Relaxed structures from a DFT study of a free-standing (101) film of 8 cation layers cut from polar orthorhombic (Pca21) ZrO2; polar axis c, with 2 × (OH⁻ added on the positive face and H⁺ added on the negative face) per 37 Å² cell

They can include metastable forms, forms that only their symmetry keeps from distorting, and reference structures, such as a clean host or a free molecule. Many lattices were held, and may come from another functional. Learned potentials proposed many of the starting structures, and made any amorphous part.

A film (4 H, 34 O and 16 Zr atoms), relaxed in r2SCAN+rVV10:
54
Lattice="5.0622 0 0 0 7.3253 0 0 0 30.7" pbc="T T F"
H 1.274 3.888 6.988
O 0.914 3.849 7.871
H 4.064 1.452 8.978
O 4.623 1.162 9.705
Zr 1.26 3.855 9.809
O 2.161 5.743 9.826
O 2.226 2.034 9.859
Zr 1.307 0.198 10.286
O 4.484 3.979 10.555
Zr 3.625 2.191 11.583
O 2.754 0.217 11.72
O 2.227 3.828 11.746
O 0.268 6.58 11.691
Zr 3.56 5.539 11.81
O 0.451 1.855 12.225
O 4.498 4.46 13.28
Zr 1.271 0.332 13.524
O 2.781 1.949 13.513
O 2.242 5.675 13.495
Zr 1.294 3.678 13.705
O 4.52 7.237 14.248
O 0.523 2.214 14.898
Zr 3.696 5.583 15.18
O 2.763 3.642 15.339
O 2.239 0 15.411
Zr 3.717 1.666 15.479
O 0.521 4.957 15.612
O 4.583 0.398 16.921
Zr 1.421 3.74 17.051
O 2.882 5.412 17.147
O 2.318 1.751 17.209
O 4.608 3.048 17.416
Zr 1.413 7.143 17.357
O 0.585 5.467 18.32
Zr 3.853 1.74 18.767
O 2.385 3.481 19.001
Zr 3.812 5.119 19.047
O 2.866 7.057 19.079
O 0.597 0.907 19.249
O 4.751 3.474 20.089
Zr 1.518 7.15 20.727
O 2.898 1.609 20.779
Zr 1.464 3.257 20.904
O 2.447 5.145 20.883
O 4.797 6.134 20.939
O 0.584 1.544 21.919
Zr 3.8 5.325 22.468
Zr 3.803 1.398 22.579
O 2.517 7.049 22.618
O 0.657 4.364 22.722
O 3.164 3.289 22.922
H 0.933 3.86 23.493
H 0.593 6.922 23.712
O 4.686 6.944 23.699

A film (4 H, 34 O and 16 Zr atoms), relaxed in r2SCAN+rVV10:
54
Lattice="5.0622 0 0 0 7.3253 0 0 0 28.9" pbc="T T F"
O 0.467 5.883 7.021
H 4.56 5.904 7.015
H 4.201 1.632 7.222
O 1.992 2.219 7.81
O 4.493 1.141 7.996
Zr 1.345 4.111 8.147
O 2.633 5.782 8.116
Zr 1.35 0.179 8.257
O 4.569 3.97 8.817
O 2.698 0.361 9.845
Zr 3.681 2.247 9.814
O 0.352 6.692 9.78
O 2.256 3.899 9.946
Zr 3.629 5.687 10.016
O 0.405 2.034 10.608
O 4.543 4.602 11.502
Zr 1.319 0.392 11.673
O 2.77 2.028 11.724
O 2.261 5.769 11.65
Zr 1.296 3.762 11.935
O 4.536 0.024 12.366
O 0.53 2.429 13.259
Zr 3.712 5.71 13.388
O 2.785 3.758 13.52
O 2.236 0.083 13.567
Zr 3.713 1.771 13.681
O 0.536 5.137 13.861
O 4.552 0.42 15.042
Zr 1.376 3.787 15.223
O 2.852 5.475 15.336
O 2.302 1.799 15.383
Zr 1.377 7.172 15.514
O 4.558 3.127 15.641
O 0.553 5.532 16.536
Zr 3.792 1.796 16.967
O 2.319 3.53 17.179
Zr 3.769 5.168 17.23
O 2.826 7.115 17.252
O 0.544 0.956 17.401
O 4.683 3.525 18.294
Zr 1.458 7.198 18.886
O 2.831 1.66 18.956
Zr 1.407 3.314 19.089
O 2.389 5.199 19.057
O 4.736 6.191 19.122
O 0.518 1.59 20.084
Zr 3.738 5.38 20.645
Zr 3.742 1.449 20.755
O 2.455 7.102 20.787
O 0.593 4.416 20.907
O 3.093 3.34 21.091
H 0.888 3.926 21.681
H 0.529 6.98 21.885
O 4.621 7.001 21.879
